Relaxed surfaces of GeTlTe (R-3m)

Miller indices refer to the conventional cell with roughly a = 4.2 Å, c = 37.3 Å. A slab's termination, or an adsorbate's site, needn't be the most stable one. Unless it was free, the lattice is the bulk crystal's, which may come from another functional.

A (0001) slab (2 Ge, 2 Te and 2 Tl atoms), relaxed in r2SCAN+rVV10:
6
Lattice="4.2388 0 0 -2.1194 3.6709 0 0 0 23.4475" pbc="T T F"
Te 0 0 7.208
Tl 2.119 1.224 8.709
Ge 2.119 1.224 11.362
Ge 0 2.447 12.085
Tl 0 2.447 14.739
Te 0 0 16.239

A (01-12) slab (8 Ge, 8 Te and 8 Tl atoms), relaxed in r2SCAN+rVV10:
24
Lattice="4.2388 0 0 0 12.4855 0 0 0 28.8163" pbc="T T F"
Tl 0 0.288 7.129
Te 0 8.813 7.947
Ge 2.119 10.567 8.146
Te 0 2.579 9.298
Ge 2.119 11.12 10.582
Tl 2.119 1.28 10.737
Tl 0 7.842 10.892
Te 2.119 5.923 11.351
Ge 0 10.391 11.642
Te 2.119 2.292 13.484
Ge 0 10.512 14.047
Tl 2.119 6.784 14.19
Tl 0 0.665 14.626
Ge 2.119 9.422 14.77
Te 0 5.156 15.333
Ge 2.119 9.544 17.174
Te 0 1.526 17.466
Tl 2.119 12.092 17.924
Tl 0 6.169 18.079
Ge 0 8.815 18.235
Te 2.119 4.87 19.519
Ge 0 9.367 20.67
Te 2.119 11.121 20.869
Tl 2.119 7.161 21.687
